Relaxed structures from a DFT study of NMe3 adsorbed on amorphous SiO2 with 4.1 Si-CH3 per nm²

They can include metastable forms and reference structures, such as a clean host or a free molecule. Learned potentials proposed many of the starting structures, and made any amorphous part.

A slab (C9H33NO54Si29), relaxed in r2SCAN+rVV10 with the first 34 atoms held:
126
Lattice="12.0481 0 0 -0.1842 12.0409 0 0 0 32" pbc="T T F"
H 6.495 8.504 5
H 1.397 2.37 5.221
H 5.891 4.253 5.189
H 11.44 11.547 5.236
O 0.269 11.591 5.618
O 0.771 2.226 5.933
O 8.161 3.645 6.092
H 10.633 4.226 6.212
Si 6.606 3.958 6.436
Si 6.571 8.685 6.449
Si 0.771 0.764 6.654
O 7.192 10.182 6.744
H 2.94 4.14 6.884
Si 9.444 3.98 7.027
O 5.941 2.668 7.147
O 7.549 7.546 7.092
O 5.076 8.57 7.086
O 2.237 0.405 7.21
O 6.488 5.182 7.481
O 9.145 0.083 7.704
O 11.695 0.874 7.784
O 9.067 5.368 7.81
O 3.884 10.753 7.875
O 9.703 2.679 7.951
Si 7.654 6.183 7.968
Si 7.948 10.878 8
Si 3.326 0.06 8.346
Si 10.2 1.178 8.301
Si 4.285 9.267 8.312
O 8.806 9.659 8.647
O 2.967 8.441 8.835
O 6.863 11.426 9.101
O 5.329 9.28 9.562
O 2.308 11.819 9.685
Si 2.998 4.307 8.334
O 2.991 5.901 8.487
O 4.469 1.165 8.659
Si 5.358 2.518 8.669
O 4.365 3.743 8.987
O 1.774 3.632 9.159
O 7.326 6.456 9.526
Si 2.843 7.034 9.599
O 6.507 2.621 9.826
O 10.337 1.088 9.9
Si 9.22 9.482 10.204
O 1.411 6.82 10.338
O 10.701 10.043 10.435
O 11.703 3.284 10.572
O 4.136 7.036 10.594
Si 1.273 3.347 10.675
O 9.04 7.97 10.716
Si 7.107 11.456 10.712
O 9.016 3.141 10.821
Si 10.442 2.337 10.929
Si 4.979 8.403 10.919
Si 7.573 2.404 11.035
Si 7.699 7.086 10.963
Si 2.023 0.326 11.126
O 7.932 0.838 11.059
O 8.201 10.351 11.094
O 1.966 1.96 11.198
O 0.338 11.859 11.346
O 6.42 7.96 11.513
O 1.658 4.601 11.668
Si 11.461 10.609 11.741
Si 1.172 6.162 11.81
O 5.889 11.231 11.751
O 3.976 9.265 11.852
O 8.048 5.984 12.069
O 0.346 9.363 12.178
O 2.794 11.682 12.249
O 10.756 1.773 12.397
O 11.736 6.193 12.475
O 7.067 2.711 12.552
O 1.961 7.221 12.785
Si 3.386 10.325 12.932
O 10.427 11.19 12.863
H 3.985 2.866 13.006
H 10.426 4.334 13.15
H 8.942 3.467 13.252
Si 1.17 8.563 13.317
H 3.993 5.231 13.418
Si 6.008 11.188 13.413
Si 10.349 0.654 13.498
Si 8.574 5.843 13.618
C 9.504 4.252 13.726
H 7.104 9.051 13.696
H 8.316 10.322 13.714
O 8.792 0.96 13.845
Si 7.386 1.805 13.915
H 2.472 2.677 13.919
O 2.27 9.598 13.862
O 4.565 10.684 13.948
O 6.252 0.66 13.956
C 3.575 2.702 14.004
Si 11.306 6.675 14.016
O 9.716 6.99 13.966
C 7.313 10.064 14.043
H 3.921 1.732 14.362
C 3.592 5.05 14.417
H 2.493 5.116 14.358
O 0.067 8.058 14.381
H 6.368 5.306 14.547
H 6.673 7.045 14.578
H 9.759 3.952 14.739
C 7.128 6.065 14.742
H 0.403 0.691 14.751
N 4.025 3.753 14.901
H -0.01 4.467 14.926
C 11.395 0.83 14.998
H 3.945 5.841 15.082
H 7.285 10.064 15.136
C 11.842 5.465 15.318
H 11.28 1.82 15.445
C 7.195 2.732 15.484
H 6.205 3.199 15.479
H 11.13 0.084 15.75
H 7.943 3.488 15.696
H 0.711 5.834 15.779
H 7.415 6.001 15.793
H 11.092 5.378 16.107
C 3.536 3.515 16.246
H 7.218 1.989 16.287
H 2.431 3.499 16.293
H 3.904 2.553 16.607
H 3.894 4.299 16.916

A slab (C9H33NO54Si29), relaxed in r2SCAN+rVV10 with the first 34 atoms held:
126
Lattice="12.0481 0 0 -0.1842 12.0409 0 0 0 32" pbc="T T F"
H 6.495 8.504 5
H 1.397 2.37 5.221
H 5.891 4.253 5.189
H 11.44 11.547 5.236
O 0.269 11.591 5.618
O 0.771 2.226 5.933
O 8.161 3.645 6.092
H 10.633 4.226 6.212
Si 6.606 3.958 6.436
Si 6.571 8.685 6.449
Si 0.771 0.764 6.654
O 7.192 10.182 6.744
H 2.94 4.14 6.884
Si 9.444 3.98 7.027
O 5.941 2.668 7.147
O 7.549 7.546 7.092
O 5.076 8.57 7.086
O 2.237 0.405 7.21
O 6.488 5.182 7.481
O 9.145 0.083 7.704
O 11.695 0.874 7.784
O 9.067 5.368 7.81
O 3.884 10.753 7.875
O 9.703 2.679 7.951
Si 7.654 6.183 7.968
Si 7.948 10.878 8
Si 3.326 0.06 8.346
Si 10.2 1.178 8.301
Si 4.285 9.267 8.312
O 8.806 9.659 8.647
O 2.967 8.441 8.835
O 6.863 11.426 9.101
O 5.329 9.28 9.562
O 2.308 11.819 9.685
Si 2.996 4.306 8.335
O 2.989 5.9 8.484
O 4.469 1.165 8.659
Si 5.357 2.518 8.668
O 4.364 3.744 8.985
O 1.775 3.633 9.168
O 7.326 6.457 9.525
Si 2.849 7.033 9.597
O 6.508 2.625 9.823
O 10.33 1.082 9.9
Si 9.223 9.482 10.203
O 1.42 6.825 10.341
O 10.706 10.037 10.432
O 11.702 3.269 10.576
O 4.144 7.032 10.587
Si 1.272 3.342 10.682
O 9.04 7.971 10.718
Si 7.106 11.454 10.711
O 9.015 3.137 10.825
Si 10.437 2.328 10.933
Si 4.981 8.4 10.918
Si 7.568 2.405 11.036
Si 7.701 7.085 10.963
Si 2.022 0.324 11.127
O 7.92 0.839 11.063
O 8.207 10.357 11.093
O 1.973 1.959 11.208
O 0.334 11.864 11.341
O 6.423 7.96 11.514
O 1.638 4.6 11.679
Si 11.468 10.605 11.735
O 5.887 11.217 11.746
Si 1.158 6.163 11.805
O 3.971 9.254 11.852
O 8.053 5.978 12.063
O 0.368 9.367 12.163
O 2.786 11.669 12.25
O 10.746 1.761 12.402
O 11.704 6.224 12.427
O 7.06 2.715 12.552
O 1.944 7.195 12.81
Si 3.38 10.312 12.932
O 10.43 11.178 12.86
H 10.413 4.326 13.149
H 8.948 3.435 13.283
Si 1.163 8.556 13.317
Si 6.001 11.184 13.407
Si 10.333 0.638 13.496
H 3.726 2.041 13.534
H 3.422 3.787 13.607
Si 8.56 5.825 13.616
C 9.498 4.239 13.736
H 7.085 9.05 13.723
H 8.308 10.309 13.704
O 8.77 0.938 13.828
O 6.225 0.662 13.938
Si 7.371 1.798 13.909
O 2.269 9.582 13.868
O 4.561 10.673 13.946
Si 11.299 6.673 13.985
O 9.703 6.963 13.985
C 7.307 10.067 14.049
H 2.165 2.646 14.136
C 3.256 2.835 14.116
O 0.032 8.071 14.361
H 6.323 5.317 14.481
H 6.665 7.046 14.557
C 7.094 6.054 14.715
H 0.371 0.667 14.768
H 9.768 3.965 14.754
H 0.001 4.439 14.815
C 11.363 0.81 15.008
H 7.289 10.087 15.141
C 11.937 5.445 15.218
N 3.833 2.872 15.445
H 4.13 0.805 15.508
H 11.248 1.799 15.457
C 7.194 2.709 15.489
H 6.151 3.035 15.569
H 7.856 3.553 15.645
H 0.87 5.785 15.552
H 3.397 4.896 15.727
H 11.088 0.062 15.754
H 7.348 5.963 15.772
C 3.675 1.591 16.11
H 11.296 5.388 16.102
C 3.261 3.94 16.238
H 2.611 1.338 16.274
H 7.372 1.981 16.286
H 2.179 3.796 16.416
H 4.17 1.616 17.084
H 3.759 3.991 17.208

A slab (C9H33NO54Si29), relaxed in r2SCAN+rVV10 with the first 34 atoms held:
126
Lattice="12.0481 0 0 -0.1842 12.0409 0 0 0 32" pbc="T T F"
H 6.495 8.504 5
H 1.397 2.37 5.221
H 5.891 4.253 5.189
H 11.44 11.547 5.236
O 0.269 11.591 5.618
O 0.771 2.226 5.933
O 8.161 3.645 6.092
H 10.633 4.226 6.212
Si 6.606 3.958 6.436
Si 6.571 8.685 6.449
Si 0.771 0.764 6.654
O 7.192 10.182 6.744
H 2.94 4.14 6.884
Si 9.444 3.98 7.027
O 5.941 2.668 7.147
O 7.549 7.546 7.092
O 5.076 8.57 7.086
O 2.237 0.405 7.21
O 6.488 5.182 7.481
O 9.145 0.083 7.704
O 11.695 0.874 7.784
O 9.067 5.368 7.81
O 3.884 10.753 7.875
O 9.703 2.679 7.951
Si 7.654 6.183 7.968
Si 7.948 10.878 8
Si 3.326 0.06 8.346
Si 10.2 1.178 8.301
Si 4.285 9.267 8.312
O 8.806 9.659 8.647
O 2.967 8.441 8.835
O 6.863 11.426 9.101
O 5.329 9.28 9.562
O 2.308 11.819 9.685
Si 2.996 4.307 8.335
O 2.988 5.9 8.485
O 4.469 1.165 8.659
Si 5.357 2.519 8.668
O 4.364 3.744 8.985
O 1.774 3.634 9.167
O 7.325 6.458 9.524
Si 2.848 7.033 9.598
O 6.507 2.625 9.825
O 10.33 1.082 9.9
Si 9.223 9.482 10.203
O 1.419 6.827 10.342
O 10.706 10.037 10.431
O 11.701 3.27 10.574
O 4.143 7.033 10.589
Si 1.27 3.343 10.681
O 9.039 7.971 10.718
Si 7.106 11.454 10.711
O 9.015 3.138 10.825
Si 10.437 2.328 10.932
Si 4.981 8.401 10.918
Si 7.568 2.406 11.036
Si 7.7 7.085 10.962
Si 2.022 0.325 11.126
O 7.921 0.839 11.062
O 8.207 10.357 11.093
O 1.973 1.961 11.206
O 0.334 11.865 11.339
O 6.422 7.96 11.515
O 1.636 4.602 11.677
Si 11.469 10.606 11.733
O 5.887 11.219 11.747
Si 1.156 6.165 11.805
O 3.971 9.256 11.852
O 8.051 5.977 12.061
O 0.371 9.369 12.16
O 2.785 11.671 12.25
O 10.748 1.762 12.401
O 11.702 6.226 12.428
O 7.063 2.714 12.553
O 1.943 7.196 12.811
Si 3.38 10.314 12.933
O 10.433 11.178 12.859
H 10.415 4.331 13.145
H 8.952 3.436 13.283
Si 1.163 8.559 13.316
Si 6.002 11.185 13.409
Si 10.337 0.638 13.495
H 3.792 2.05 13.507
H 3.496 3.798 13.535
Si 8.559 5.825 13.613
C 9.501 4.242 13.734
H 7.085 9.05 13.724
H 8.309 10.31 13.705
O 8.774 0.937 13.829
O 6.229 0.663 13.941
Si 7.376 1.798 13.91
O 2.269 9.583 13.868
O 4.561 10.676 13.947
Si 11.294 6.679 13.984
O 9.698 6.967 13.981
C 7.307 10.067 14.049
H 2.221 2.676 14.062
C 3.314 2.859 14.061
O 0.028 8.077 14.358
H 6.324 5.308 14.478
H 6.657 7.038 14.554
C 7.091 6.048 14.711
H 0.379 0.678 14.762
H 9.774 3.97 14.751
H -0.003 4.449 14.823
C 11.369 0.813 15.005
H 7.29 10.088 15.142
C 11.927 5.455 15.224
N 3.863 2.922 15.401
H 4.151 0.856 15.519
H 11.249 1.799 15.458
C 7.206 2.709 15.49
H 6.169 3.054 15.564
H 3.422 4.952 15.624
H 0.857 5.8 15.563
H 7.882 3.54 15.651
H 11.103 0.06 15.75
H 7.344 5.958 15.769
C 3.683 1.658 16.091
H 11.28 5.399 16.102
H 2.614 1.411 16.232
C 3.281 4.01 16.159
H 7.366 1.976 16.287
H 2.197 3.869 16.328
H 4.152 1.704 17.077
H 3.768 4.088 17.133
